Relaxed structures from a DFT study of Al on C's site at the triple Shockley stacking fault (5,3) on (0001) in SiC (P63mc); 4H polytype

They can include metastable forms, forms that only their symmetry keeps from distorting, and reference structures, such as a clean host or a free molecule. Many lattices were held, and may come from another functional. Learned potentials proposed many of the starting structures, and made any amorphous part.

A periodic cell with the fault and a point defect at one site (1 Al, 143 C and 144 Si atoms, charge -1), relaxed in r2SCAN:
288
Lattice="9.2277 -5.3276 0 0 10.6552 0 -1.538 -0.8879 30.1988" pbc="T T T"
Si 4.614 -2.664 0.001
Si 7.689 -2.664 0.002
Si 0 0 0.003
Si 3.076 0 0.002
Si 6.152 0 -0.001
Si 1.538 2.663 0.002
Si 4.614 2.663 0.001
Si 7.69 2.663 0.002
Si 0 5.327 0.001
Si 3.076 5.327 -0.001
Si 6.152 5.327 0.002
Si 1.538 7.991 0.002
C 4.613 -2.664 1.887
C 7.689 -2.664 1.888
C 0 0 1.889
C 3.076 0 1.888
C 6.152 0 1.883
C 1.539 2.664 1.888
C 4.614 2.664 1.887
C 7.69 2.663 1.888
C 0 5.327 1.887
C 3.076 5.327 1.883
C 6.151 5.328 1.888
C 1.538 7.99 1.888
Si 6.15 -3.551 2.515
Si 1.538 -0.889 2.515
Si 4.616 -0.887 2.513
Si 7.688 -0.887 2.513
Si 0 1.776 2.515
Si 3.077 1.776 2.515
Si 6.151 1.773 2.513
Si 1.54 4.441 2.513
Si 4.611 4.44 2.513
Si 7.689 4.439 2.515
Si 0 7.101 2.515
Si 3.076 7.101 2.513
C 6.149 -3.551 4.393
C 1.54 -0.89 4.392
C 4.618 -0.887 4.389
C 7.685 -0.885 4.389
C -0.001 1.778 4.392
C 3.077 1.776 4.393
C 6.149 1.77 4.389
C 1.54 4.443 4.389
C 4.608 4.44 4.389
C 7.686 4.437 4.392
C -0.001 7.1 4.393
C 3.076 7.098 4.389
Si 7.686 -4.439 5.025
Si 3.086 -1.783 5.018
Si 6.153 -1.776 5.033
Si 1.539 0.888 5.025
Si 4.612 0.885 5.033
Si 7.688 0.889 5.033
Si 6.14 3.545 5.018
Si -0.001 3.563 5.018
Si 3.073 3.551 5.033
Si 1.538 6.216 5.033
Si 4.614 6.213 5.033
Si -0.001 8.876 5.025
C 7.686 -4.439 6.906
C 3.097 -1.79 6.888
C 6.156 -1.777 6.92
C 1.539 0.888 6.906
C 4.609 0.883 6.92
C 7.686 0.892 6.92
C 6.128 3.538 6.888
C -0.001 3.577 6.888
C 3.069 3.55 6.92
C 1.539 6.22 6.92
C 4.616 6.21 6.92
C -0.001 8.876 6.906
Si 1.564 -0.905 7.507
Si -0.001 1.806 7.507
Si 7.661 4.423 7.507
Si 6.154 -3.555 7.554
Si 4.616 -0.894 7.551
Si 7.691 -0.883 7.551
Si 3.071 1.773 7.554
Si 6.144 1.774 7.551
Si 1.534 4.444 7.551
Si 4.609 4.434 7.551
Si -0.001 7.107 7.554
Si 3.081 7.102 7.551
C 6.154 -3.554 9.44
C 1.592 -0.92 9.353
C 4.619 -0.893 9.435
C 7.69 -0.881 9.435
C -0.001 1.838 9.353
C 3.072 1.774 9.44
C 6.144 1.772 9.434
C 1.536 4.446 9.435
C 4.607 4.435 9.434
C 7.635 4.408 9.353
C -0.001 7.106 9.44
C 3.082 7.1 9.435
Si -0.001 -0.001 9.777
Si 4.614 -2.665 10.075
Si 7.69 -2.66 10.07
Si 3.079 -0.003 10.069
Si 6.151 -0.001 10.074
Si 1.537 2.668 10.069
Si 4.612 2.663 10.075
Si 7.685 2.661 10.07
Si -0.001 5.328 10.075
Si 3.075 5.327 10.074
Si 6.147 5.324 10.07
Si 1.542 7.989 10.07
C 4.607 -2.66 11.964
C 7.643 -2.58 11.96
Al -0.001 -0.001 11.96
C 3.172 -0.002 11.96
C 6.152 -0.001 11.962
C 7.639 2.581 11.96
C 1.585 2.747 11.96
C 4.62 2.667 11.964
C 0 5.32 11.964
C 3.075 5.328 11.962
C 6.055 5.326 11.96
C 1.587 7.909 11.96
Si 3.072 -1.774 12.588
Si 6.124 -1.745 12.589
Si 7.677 0.847 12.59
Si 4.655 0.897 12.589
Si 0 3.547 12.588
Si 3.104 3.583 12.589
Si 6.155 3.554 12.588
Si 1.55 6.176 12.59
Si 4.572 6.225 12.59
Si 7.453 -4.304 12.697
Si 1.774 1.024 12.697
Si -0.001 8.606 12.697
C 3.07 -1.772 14.485
C 6.139 -1.771 14.493
C 4.625 0.897 14.492
C 7.692 0.875 14.493
C 0 3.545 14.485
C 3.089 3.557 14.492
C 6.158 3.555 14.485
C 1.536 6.202 14.493
C 4.604 6.224 14.493
C 7.64 -4.411 14.58
C 1.588 0.917 14.58
C 0 8.822 14.58
Si 1.537 -0.887 15.119
Si 4.608 -0.879 15.111
Si 7.686 -0.897 15.111
Si 0 1.775 15.119
Si 6.162 1.777 15.111
Si 1.542 4.43 15.111
Si 4.62 4.448 15.111
Si 7.691 4.441 15.119
Si 3.066 7.105 15.111
Si 6.123 -3.535 15.155
Si 3.105 1.793 15.155
Si 0 7.07 15.155
C 6.131 -3.539 17.039
C 1.54 -0.888 17.016
C 4.61 -0.884 17.007
C 7.689 -0.894 17.007
C 0.001 1.778 17.016
C 3.098 1.789 17.039
C 6.158 1.778 17.008
C 1.54 4.434 17.007
C 4.619 4.444 17.008
C 7.689 4.439 17.016
C 0 7.079 17.039
C 3.071 7.106 17.007
Si 4.601 -2.656 17.646
Si 7.686 -2.665 17.639
Si 0.001 0 17.634
Si 3.077 0.005 17.639
Si 6.152 0 17.63
Si 1.543 2.662 17.638
Si 4.628 2.672 17.646
Si 7.694 2.661 17.639
Si 0 5.313 17.646
Si 3.076 5.328 17.63
Si 6.152 5.333 17.639
Si 1.534 7.988 17.639
C 4.606 -2.66 19.539
C 7.689 -2.664 19.534
C 0 0 19.532
C 3.077 0.001 19.534
C 6.152 0 19.529
C 1.54 2.664 19.534
C 4.622 2.668 19.539
C 7.691 2.663 19.534
C 0 5.319 19.539
C 3.076 5.328 19.529
C 6.152 5.329 19.534
C 1.537 7.99 19.534
Si 6.149 -3.55 20.149
Si 1.538 -0.888 20.149
Si 0 1.776 20.149
Si 3.079 1.778 20.149
Si 7.69 4.44 20.149
Si 0 7.1 20.149
Si 4.613 -0.885 20.152
Si 7.688 -0.89 20.152
Si 6.155 1.776 20.152
Si 1.54 4.437 20.152
Si 4.615 4.442 20.152
Si 3.073 7.103 20.152
C 6.15 -3.552 22.039
C 1.537 -0.888 22.038
C 4.614 -0.887 22.04
C 7.688 -0.889 22.04
C -0.001 1.775 22.038
C 3.076 1.776 22.039
C 6.152 1.774 22.041
C 1.539 4.439 22.04
C 4.613 4.44 22.04
C 7.689 4.439 22.038
C -0.001 7.102 22.039
C 3.074 7.102 22.041
Si 7.689 -4.44 22.659
Si 3.075 -1.776 22.659
Si 6.151 -1.776 22.661
Si 1.538 0.888 22.659
Si 4.614 0.888 22.661
Si 7.69 0.887 22.661
Si -0.001 3.551 22.659
Si 3.076 3.551 22.661
Si 6.152 3.551 22.66
Si 1.537 6.214 22.661
Si 4.613 6.216 22.661
Si -0.001 8.878 22.659
C 7.689 -4.44 24.546
C 3.075 -1.776 24.546
C 6.151 -1.777 24.547
C 1.537 0.887 24.545
C 4.613 0.888 24.547
C 7.689 0.887 24.547
C -0.001 3.551 24.546
C 3.076 3.551 24.547
C 6.151 3.551 24.546
C 1.537 6.215 24.547
C 4.613 6.215 24.547
C -0.001 8.879 24.546
Si 4.613 -2.664 25.174
Si 7.689 -2.665 25.174
Si -0.001 -0.001 25.173
Si 3.075 0 25.174
Si 6.151 -0.001 25.174
Si 1.537 2.663 25.174
Si 4.614 2.663 25.174
Si 7.689 2.663 25.174
Si -0.001 5.327 25.174
Si 3.075 5.327 25.174
Si 6.151 5.327 25.174
Si 1.537 7.991 25.174
C 4.613 -2.664 27.064
C 7.689 -2.665 27.063
C -0.001 -0.001 27.063
C 3.075 0 27.064
C 6.151 -0.001 27.064
C 1.538 2.663 27.064
C 4.614 2.663 27.064
C 7.689 2.663 27.064
C -0.001 5.327 27.064
C 3.075 5.327 27.064
C 6.151 5.327 27.064
C 1.537 7.991 27.063
Si 7.689 -4.44 27.687
Si 3.075 -1.776 27.686
Si 6.151 -1.777 27.686
Si 1.537 0.887 27.686
Si 4.614 0.888 27.686
Si 7.689 0.887 27.687
Si -0.001 3.551 27.686
Si 3.076 3.551 27.686
Si 6.152 3.551 27.687
Si 1.537 6.215 27.686
Si 4.613 6.215 27.687
Si 0 8.879 27.687
C 7.69 -4.44 29.569
C 3.076 -1.776 29.568
C 6.152 -1.777 29.567
C 1.538 0.888 29.568
C 4.614 0.888 29.568
C 7.69 0.888 29.568
C 0 3.551 29.568
C 3.076 3.551 29.567
C 6.152 3.551 29.569
C 1.538 6.216 29.568
C 4.614 6.215 29.568
C 0 8.879 29.569

A periodic cell with the fault and a point defect at one site (1 Al, 143 C and 144 Si atoms, charge -1), relaxed in r2SCAN:
288
Lattice="9.2277 -5.3276 0 0 10.6552 0 -1.538 -0.8879 30.1988" pbc="T T T"
Si 7.647 -2.658 0.007
Si 0.006 0.003 0.016
Si 6.147 0.003 0.016
Si 9.202 0.036 0.007
Si 7.734 2.67 0.007
Si 3.077 5.322 0.016
Si 6.179 5.363 0.007
Si 1.521 7.952 0.007
Si 4.632 7.952 0.007
Si 3.077 -0.267 0.109
Si 1.307 2.798 0.109
Si 4.846 2.798 0.109
C 4.618 -2.676 1.914
C 7.679 -2.659 1.914
C 0.011 0.006 1.921
C 6.145 0.006 1.921
C 7.704 2.669 1.914
C -0.008 5.337 1.914
C 3.077 5.319 1.921
C 6.163 5.338 1.914
C 1.537 7.98 1.914
C 3.078 -0.058 1.992
C 1.488 2.695 1.993
C 4.667 2.695 1.992
Si 6.153 -3.551 2.541
Si 7.686 -0.884 2.534
Si 3.078 1.777 2.5
Si 7.697 4.444 2.534
Si 0.002 7.104 2.541
Si 3.077 7.099 2.534
Si 1.534 -0.907 2.563
Si 4.621 -0.907 2.563
Si -0.019 1.782 2.563
Si 6.174 1.782 2.563
Si 1.525 4.456 2.563
Si 4.63 4.456 2.563
C 6.154 -3.551 4.436
C 1.529 -0.894 4.449
C 4.626 -0.894 4.448
C 7.693 -0.888 4.43
C -0.01 1.771 4.449
C 3.078 1.777 4.418
C 6.165 1.771 4.448
C 7.689 4.44 4.43
C 1.539 4.454 4.449
C 4.616 4.454 4.448
C 0.002 7.105 4.436
C 3.078 7.107 4.43
Si 7.686 -4.443 5.066
Si 3.078 -1.775 5.059
Si 6.16 -1.777 5.065
Si 1.54 0.889 5.054
Si 4.615 0.889 5.053
Si 7.696 0.885 5.065
Si 0.002 3.553 5.059
Si 3.077 3.553 5.053
Si 6.153 3.553 5.059
Si 1.541 6.223 5.065
Si 4.614 6.223 5.065
Si -0.005 8.878 5.066
C 7.687 -4.442 6.959
C 3.077 -1.775 6.955
C 6.157 -1.777 6.959
C 1.539 0.889 6.952
C 4.615 0.888 6.952
C 7.694 0.886 6.959
C 0.001 3.552 6.955
C 3.077 3.552 6.952
C 6.153 3.552 6.955
C 1.54 6.221 6.959
C 4.614 6.221 6.959
C -0.003 8.879 6.959
Si 6.153 -3.551 7.577
Si 1.538 -0.887 7.571
Si 4.616 -0.887 7.57
Si 7.693 -0.889 7.576
Si 0.001 1.776 7.571
Si 3.077 1.776 7.569
Si 6.153 1.775 7.57
Si 1.54 4.441 7.57
Si 4.614 4.441 7.57
Si 7.688 4.439 7.576
Si 0.001 7.104 7.577
Si 3.077 7.107 7.576
C 6.152 -3.552 9.463
C 1.538 -0.887 9.46
C 4.615 -0.888 9.46
C 7.691 -0.888 9.463
C 0 1.776 9.46
C 3.076 1.776 9.458
C 6.152 1.776 9.46
C 1.538 4.44 9.46
C 4.614 4.44 9.46
C 7.689 4.44 9.463
C 0 7.104 9.463
C 3.076 7.105 9.463
Si 4.615 -2.663 10.083
Si 7.691 -2.664 10.083
Si 0 0 10.082
Si 3.077 0.001 10.081
Si 6.153 0 10.082
Si 1.539 2.664 10.081
Si 4.614 2.664 10.08
Si 7.69 2.664 10.083
Si 0.001 5.328 10.083
Si 3.077 5.328 10.082
Si 6.152 5.328 10.083
Si 1.538 7.992 10.083
C 4.615 -2.663 11.969
C 7.691 -2.664 11.97
C 0.001 0.001 11.969
C 3.077 0 11.968
C 6.153 0 11.968
C 1.539 2.664 11.968
C 4.614 2.664 11.968
C 7.69 2.664 11.969
C 0.001 5.328 11.97
C 3.076 5.328 11.968
C 6.152 5.328 11.969
C 1.538 7.993 11.97
Si 7.69 -4.44 12.592
Si 3.077 -1.775 12.592
Si 6.153 -1.776 12.592
Si 1.539 0.888 12.591
Si 4.615 0.888 12.591
Si 7.69 0.888 12.592
Si 0.001 3.552 12.592
Si 3.077 3.552 12.591
Si 6.152 3.552 12.591
Si 1.539 6.216 12.592
Si 4.614 6.216 12.592
Si 0 8.88 12.592
C 7.69 -4.439 14.477
C 3.076 -1.775 14.476
C 6.153 -1.776 14.476
C 1.539 0.888 14.476
C 4.614 0.888 14.476
C 7.69 0.888 14.476
C 0.001 3.552 14.476
C 3.076 3.552 14.476
C 6.152 3.552 14.476
C 1.538 6.216 14.476
C 4.614 6.216 14.476
C 0 8.88 14.477
Si 6.152 -3.552 15.101
Si 1.539 -0.888 15.101
Si 4.614 -0.888 15.1
Si 7.69 -0.888 15.101
Si 0.001 1.777 15.101
Si 3.077 1.776 15.101
Si 6.152 1.776 15.1
Si 1.539 4.44 15.1
Si 4.614 4.44 15.1
Si 7.69 4.44 15.101
Si 0 7.104 15.101
Si 3.076 7.104 15.101
C 6.152 -3.551 16.982
C 1.538 -0.888 16.983
C 4.614 -0.888 16.982
C 7.69 -0.888 16.982
C 0 1.776 16.983
C 3.076 1.776 16.983
C 6.152 1.776 16.982
C 1.538 4.44 16.982
C 4.614 4.44 16.982
C 7.69 4.44 16.982
C 0 7.103 16.982
C 3.076 7.103 16.982
Si 4.613 -2.664 17.614
Si 7.689 -2.663 17.614
Si 0 0 17.614
Si 3.076 0 17.614
Si 6.151 0 17.614
Si 1.538 2.664 17.614
Si 4.615 2.664 17.614
Si 7.69 2.664 17.614
Si 0 5.327 17.614
Si 3.076 5.327 17.614
Si 6.152 5.328 17.614
Si 1.538 7.991 17.614
C 4.611 -2.664 19.499
C 7.688 -2.664 19.5
C -0.001 -0.001 19.5
C 3.075 -0.001 19.5
C 6.15 0.001 19.499
C 1.537 2.663 19.5
C 4.614 2.664 19.5
C 7.691 2.664 19.499
C -0.001 5.326 19.499
C 3.076 5.326 19.499
C 6.152 5.328 19.499
C 1.537 7.99 19.5
Si 6.149 -3.551 20.126
Si 1.537 -0.889 20.127
Si 4.613 -0.888 20.128
Si 7.686 -0.887 20.126
Si -0.001 1.776 20.127
Si 3.076 1.776 20.126
Si 6.153 1.777 20.126
Si 1.537 4.439 20.128
Si 4.616 4.44 20.126
Si 7.689 4.439 20.128
Si 0 7.1 20.126
Si 3.075 7.1 20.126
C 6.146 -3.549 22.004
C 1.536 -0.891 22.004
C 4.612 -0.888 22.007
C 7.683 -0.886 22.004
C -0.003 1.776 22.004
C 3.076 1.776 22.003
C 6.155 1.778 22.004
C 1.537 4.438 22.007
C 4.617 4.441 22.003
C 7.689 4.439 22.007
C -0.001 7.097 22.004
C 3.074 7.097 22.003
Si 7.682 -4.436 22.631
Si 3.074 -1.784 22.63
Si 6.149 -1.776 22.642
Si 1.537 0.887 22.632
Si 4.619 0.892 22.63
Si 7.689 0.887 22.64
Si -0.008 3.554 22.631
Si 3.082 3.554 22.631
Si 6.152 3.552 22.642
Si 1.537 6.213 22.642
Si 4.613 6.215 22.641
Si 0 8.871 22.631
C 7.676 -4.432 24.501
C 3.076 -1.792 24.501
C 6.149 -1.775 24.524
C 1.537 0.887 24.511
C 4.627 0.895 24.501
C 7.689 0.887 24.522
C -0.014 3.559 24.501
C 3.089 3.559 24.501
C 6.153 3.552 24.524
C 1.537 6.213 24.524
C 4.613 6.215 24.522
C -0.001 8.863 24.501
Si -0.029 -0.017 25.113
Si 3.104 -0.017 25.113
Si 1.537 2.697 25.113
Si 4.614 -2.666 25.162
Si 7.689 -2.664 25.159
Si 6.153 0 25.162
Si 4.614 2.664 25.159
Si 7.689 2.662 25.162
Si -0.002 5.329 25.163
Si 3.076 5.328 25.162
Si 6.15 5.328 25.162
Si 1.538 7.991 25.159
C -0.052 -0.03 26.968
C 3.128 -0.03 26.967
C 1.538 2.724 26.968
C 4.617 -2.668 27.051
C 7.691 -2.665 27.054
C 6.157 -0.001 27.051
C 4.613 2.663 27.054
C 7.686 2.66 27.051
C -0.002 5.333 27.051
C 3.077 5.332 27.051
C 6.147 5.327 27.051
C 1.538 7.993 27.054
Si 1.538 0.888 27.388
Si 7.688 -4.442 27.685
Si 3.079 -1.777 27.685
Si 6.15 -1.775 27.69
Si 4.616 0.886 27.685
Si 7.69 0.888 27.688
Si 0.001 3.555 27.685
Si 3.075 3.554 27.685
Si 6.153 3.553 27.689
Si 1.538 6.214 27.69
Si 4.614 6.215 27.688
Si -0.003 8.879 27.685
C 7.594 -4.442 29.576
C 3.126 -1.858 29.576
C 6.145 -1.772 29.58
Al 1.539 0.889 29.561
C 4.711 0.886 29.575
C 7.691 0.888 29.57
C -0.046 3.637 29.576
C 3.123 3.636 29.576
C 6.159 3.556 29.58
C 1.539 6.208 29.58
C 4.615 6.216 29.57
C -0.049 8.798 29.576

A periodic cell with the fault and a point defect at one site (1 Al, 143 C and 144 Si atoms, charge -1), relaxed in r2SCAN:
288
Lattice="9.2277 -5.3276 0 0 10.6552 0 -1.538 -0.8879 30.1988" pbc="T T T"
Si 4.623 -2.668 0.007
Si 7.701 -2.654 0.002
Si 3.08 -0.013 0.002
Si 6.153 0 0.006
Si 1.529 2.674 0.002
Si 4.607 2.66 0.007
Si 7.677 2.668 0.001
Si 0.001 5.337 0.007
Si 3.077 5.328 0.006
Si 6.149 5.314 0.002
Si 1.553 7.996 0.002
C 4.628 -2.67 1.902
C 7.649 -2.577 1.897
Al 0.001 0 1.909
C 3.173 -0.007 1.897
C 6.153 0 1.9
C 7.636 2.585 1.897
C 4.602 2.657 1.902
C 1.58 2.751 1.897
C 0.001 5.342 1.902
C 3.077 5.328 1.9
C 6.057 5.32 1.897
C 1.594 7.912 1.897
Si 6.165 -3.559 2.521
Si 4.658 -0.901 2.527
Si 7.681 -0.844 2.527
Si 6.119 1.746 2.527
Si 3.064 1.769 2.521
Si 4.572 4.426 2.527
Si 1.549 4.484 2.527
Si 0.001 7.118 2.521
Si 3.11 7.073 2.527
Si 1.773 -1.023 2.64
Si 0.001 2.046 2.64
Si 7.456 4.305 2.641
C 6.16 -3.555 4.42
C 4.626 -0.897 4.428
C 7.693 -0.872 4.428
C 3.069 1.772 4.42
C 6.138 1.771 4.429
C 4.602 4.43 4.429
C 1.536 4.455 4.428
C 0.001 7.112 4.42
C 3.091 7.099 4.429
C 1.589 -0.917 4.519
C 0.001 1.835 4.519
C 7.64 4.411 4.52
Si 7.691 -4.44 5.061
Si 3.108 -1.793 5.098
Si 6.164 -1.776 5.053
Si 1.538 0.888 5.06
Si 4.608 0.878 5.053
Si 7.685 0.899 5.053
Si 6.121 3.534 5.098
Si 0 3.588 5.098
Si 3.064 3.552 5.053
Si 1.544 6.226 5.053
Si 4.621 6.206 5.053
Si 0.001 8.881 5.061
C 7.689 -4.439 6.961
C 3.098 -1.789 6.986
C 6.16 -1.777 6.955
C 1.538 0.888 6.961
C 4.609 0.881 6.955
C 7.686 0.896 6.955
C 6.129 3.539 6.986
C 0 3.578 6.986
C 3.067 3.551 6.955
C 1.541 6.223 6.955
C 4.619 6.209 6.955
C 0 8.879 6.961
Si 6.155 -3.553 7.574
Si 1.544 -0.891 7.573
Si 4.623 -0.892 7.584
Si 7.688 -0.877 7.584
Si 0 1.783 7.573
Si 3.073 1.774 7.574
Si 6.143 1.77 7.584
Si 4.604 4.436 7.584
Si 7.684 4.436 7.573
Si 1.539 4.45 7.584
Si 0 7.107 7.574
Si 3.084 7.097 7.583
C 6.151 -3.551 9.465
C 1.539 -0.889 9.465
C 4.618 -0.887 9.472
C 7.686 -0.884 9.472
C 0 1.778 9.465
C 3.076 1.776 9.465
C 6.15 1.772 9.473
C 1.541 4.443 9.472
C 4.609 4.441 9.473
C 7.688 4.439 9.465
C 0 7.103 9.466
C 3.077 7.099 9.472
Si 4.614 -2.664 10.088
Si 7.689 -2.663 10.086
Si 0 0 10.083
Si 3.076 0 10.086
Si 6.151 0 10.096
Si 1.538 2.665 10.086
Si 4.613 2.664 10.089
Si 7.689 2.664 10.086
Si 0 5.329 10.088
Si 3.076 5.328 10.096
Si 6.151 5.328 10.086
Si 1.538 7.991 10.086
C 4.614 -2.664 11.977
C 7.689 -2.663 11.976
C 0 0.001 11.974
C 3.076 0.001 11.975
C 6.152 0 11.982
C 1.538 2.664 11.975
C 4.613 2.664 11.977
C 7.69 2.664 11.975
C 0 5.329 11.977
C 3.076 5.328 11.982
C 6.151 5.328 11.975
C 1.538 7.992 11.976
Si 7.69 -4.439 12.596
Si 3.076 -1.775 12.596
Si 6.152 -1.776 12.599
Si 1.538 0.888 12.595
Si 4.613 0.888 12.599
Si 7.69 0.889 12.599
Si 0 3.552 12.596
Si 3.076 3.552 12.599
Si 6.152 3.552 12.596
Si 1.538 6.216 12.599
Si 4.614 6.216 12.599
Si 0 8.88 12.596
C 7.69 -4.439 14.483
C 3.076 -1.776 14.484
C 6.152 -1.776 14.485
C 1.538 0.889 14.483
C 4.614 0.888 14.485
C 7.69 0.889 14.485
C 0 3.552 14.484
C 3.076 3.552 14.485
C 6.152 3.552 14.484
C 1.538 6.216 14.485
C 4.614 6.216 14.485
C 0 8.88 14.483
Si 6.152 -3.552 15.107
Si 1.538 -0.887 15.106
Si 4.614 -0.888 15.107
Si 7.69 -0.887 15.107
Si 0 1.776 15.106
Si 3.076 1.776 15.107
Si 6.152 1.777 15.107
Si 1.538 4.44 15.107
Si 4.614 4.44 15.107
Si 7.69 4.44 15.106
Si 0 7.105 15.107
Si 3.076 7.104 15.107
C 6.153 -3.551 16.991
C 1.538 -0.887 16.99
C 4.614 -0.888 16.99
C 7.69 -0.887 16.99
C 0 1.776 16.99
C 3.076 1.776 16.99
C 6.152 1.777 16.99
C 1.538 4.44 16.99
C 4.615 4.44 16.99
C 7.69 4.44 16.99
C 0 7.105 16.991
C 3.076 7.104 16.99
Si 4.614 -2.664 17.62
Si 7.69 -2.663 17.62
Si 0.001 0.001 17.62
Si 3.076 0.001 17.619
Si 6.152 0.001 17.619
Si 1.538 2.664 17.619
Si 4.614 2.664 17.62
Si 7.69 2.665 17.62
Si 0 5.329 17.62
Si 3.077 5.328 17.619
Si 6.152 5.328 17.62
Si 1.538 7.992 17.62
C 4.614 -2.664 19.506
C 7.69 -2.664 19.507
C 0 0 19.507
C 3.076 0 19.506
C 6.152 0 19.506
C 1.538 2.664 19.506
C 4.614 2.664 19.507
C 7.69 2.664 19.508
C 0 5.328 19.506
C 3.076 5.328 19.506
C 6.152 5.328 19.508
C 1.538 7.992 19.507
Si 6.152 -3.551 20.133
Si 1.538 -0.888 20.133
Si 4.614 -0.888 20.13
Si 7.69 -0.888 20.132
Si 0.001 1.776 20.133
Si 3.076 1.776 20.132
Si 6.152 1.776 20.133
Si 1.538 4.44 20.13
Si 4.614 4.44 20.133
Si 7.69 4.44 20.133
Si 0 7.103 20.133
Si 3.076 7.104 20.132
C 6.151 -3.551 22.012
C 1.539 -0.888 22.012
C 4.614 -0.888 22.008
C 7.69 -0.889 22.012
C 0.001 1.776 22.013
C 3.076 1.776 22.012
C 6.152 1.775 22.013
C 1.538 4.439 22.008
C 4.613 4.44 22.013
C 7.69 4.44 22.013
C 0 7.102 22.012
C 3.075 7.104 22.012
Si 7.69 -4.439 22.641
Si 3.078 -1.775 22.64
Si 6.15 -1.775 22.64
Si 1.539 0.889 22.642
Si 4.614 0.885 22.64
Si 7.69 0.886 22.642
Si 0.002 3.553 22.64
Si 3.074 3.552 22.64
Si 6.151 3.551 22.641
Si 1.538 6.213 22.64
Si 4.612 6.216 22.642
Si 0.001 8.879 22.641
C 7.69 -4.436 24.518
C 3.082 -1.775 24.517
C 6.149 -1.772 24.517
C 1.541 0.889 24.52
C 4.613 0.883 24.517
C 7.69 0.886 24.52
C 6.149 3.55 24.518
C 0.004 3.556 24.517
C 3.071 3.553 24.517
C 1.54 6.211 24.517
C 4.612 6.217 24.52
C 0.004 8.877 24.518
Si 7.69 -2.651 25.145
Si 0.003 0.002 25.15
Si 4.604 2.658 25.144
Si 1.549 7.985 25.145
Si 4.617 -2.664 25.16
Si 3.075 -0.002 25.16
Si 6.152 0.002 25.16
Si 1.536 2.664 25.16
Si 7.69 2.661 25.15
Si 0.002 5.33 25.16
Si 3.078 5.326 25.16
Si 6.15 5.329 25.15
C 4.622 -2.665 27.048
C 7.691 -2.637 27.015
C 0.003 0.001 27.03
C 3.072 -0.005 27.049
C 6.151 0.007 27.048
C 1.532 2.663 27.048
C 4.592 2.651 27.015
C 7.691 2.662 27.03
C 0.003 5.334 27.049
C 3.081 5.323 27.048
C 6.151 5.329 27.03
C 1.562 7.979 27.015
Si 7.691 -4.41 27.631
Si 6.127 3.537 27.631
Si 0.027 8.865 27.631
Si 3.082 -1.782 27.677
Si 6.156 -1.769 27.677
Si 1.533 0.885 27.682
Si 4.607 0.887 27.677
Si 7.691 0.895 27.683
Si 3.072 3.546 27.677
Si -0.002 3.559 27.677
Si 1.547 6.215 27.677
Si 4.621 6.212 27.682
C 7.691 -4.38 29.476
C 6.101 3.522 29.476
C 0.053 8.85 29.476
C 3.085 -1.783 29.56
C 6.156 -1.765 29.56
C 1.53 0.883 29.571
C 4.605 0.885 29.56
C 7.691 0.899 29.571
C 3.069 3.545 29.56
C -0.001 3.563 29.56
C 1.55 6.213 29.56
C 4.624 6.211 29.571
Si 7.691 4.44 29.907
